K2CrH5 (P4/mmm)

This crystal was modelled from Rb2CrH5 (P4/mmm; itself a constructed crystal) by replacing Rb by K.

Structure relaxed by HSE06 in our DFT code. Also run on that structure: r2SCAN+SOC (VASP) and RPA@r2SCAN (VASP). Relaxed separately: r2SCAN (our DFT code).

Computing times, on virtual CPUs of a shared Intel Xeon server
Method | k-points | One run
HSE06 (our DFT code) | 4×4×7 | 1.7 min on 2 CPUs
r2SCAN (our DFT code) | 4×4×7 | 99 s on 1 CPU
r2SCAN+SOC (VASP) | 4×4×7 | not given
HISS (our DFT code) | 3×3×4 | 2 min on 1 CPU
RPA@r2SCAN (VASP) | n/a | not given
PBEsol+DMFT (w2dynamics) | 10×6×6 | not given
One run is the wall time to compute the 8-atom cell from scratch, at fixed geometry with those k-points, plus any analysis of its bands, orbitals and charges, which differs between methods. Semilocal runs correct the energies, forces and stresses of HISS (our DFT code) for a coarse k-mesh, and a single run's time leaves them out. The RPA's time for a cell covers about twenty starts of its program, on the primitive cell and several k-meshes, which count as one run. DMFT's k-points and times are for primitive cells, which can have fewer atoms, and one run covers its bands and all the iterations of its loop.

The RPA's numerical error is about 5 meV per atom in a crystal with a clear gap and 15 in one without (40 in a magnetic metal), or at times three times that, so it doesn't resolve smaller differences. Its formation energies count from magnetic elements whose own energies can be 0.1 to 0.2 eV per atom off. Bulk K2CrH5 was computed with parallel spins. At its relaxed geometry under PBEsol, the lower of two antiparallel starts ends about 85 meV per magnetic atom lower, so the moment, gap and stability given are not the ground state's.

Method | Band gap (eV) | Formation energy (eV/atom) | Spin moment per atom (μB) | Volume per atom (Å³)
HSE06 | 3.41 | −0.237 | 0.38 | 16.16
r2SCAN | 1.98 | −0.253 | 0.38 | 16.01
r2SCAN+SOC | 1.86 | n/a | 0.37 | n/a
RPA@r2SCAN | n/a | −0.188 | n/a | n/a

LDA in the program GPAW disagrees on the band gap, giving 0.70 eV. Local-orbital PBEsol in the program SIESTA disagrees on the band gap, giving 0.89 eV. Dynamical mean-field theory (PBEsol+DMFT in w2dynamics; U = 4.5 eV and J = 0.7 eV on Cr d) describes the paramagnet at 600 K. Such results depend on U and J, and a gap is typically 0.6 eV off. The paramagnet is an insulator, whose states are 52% Cr d just below the gap and 62% just above. It has a gap of about 1.7 eV and unscreened d moments of up to 3.3 μB.

At 0 K, HSE06 finds no imaginary vibration at the zone centre.

The crystal is tetragonal, P4/mmm (No. 123), with a = 6.001 Å, c = 3.589 Å. Its sites are H 1b (0, 0, 1/2), 4j (0.204, 0.204, 0); Cr 1a (0, 0, 0); K 2e (0, 1/2, 1/2).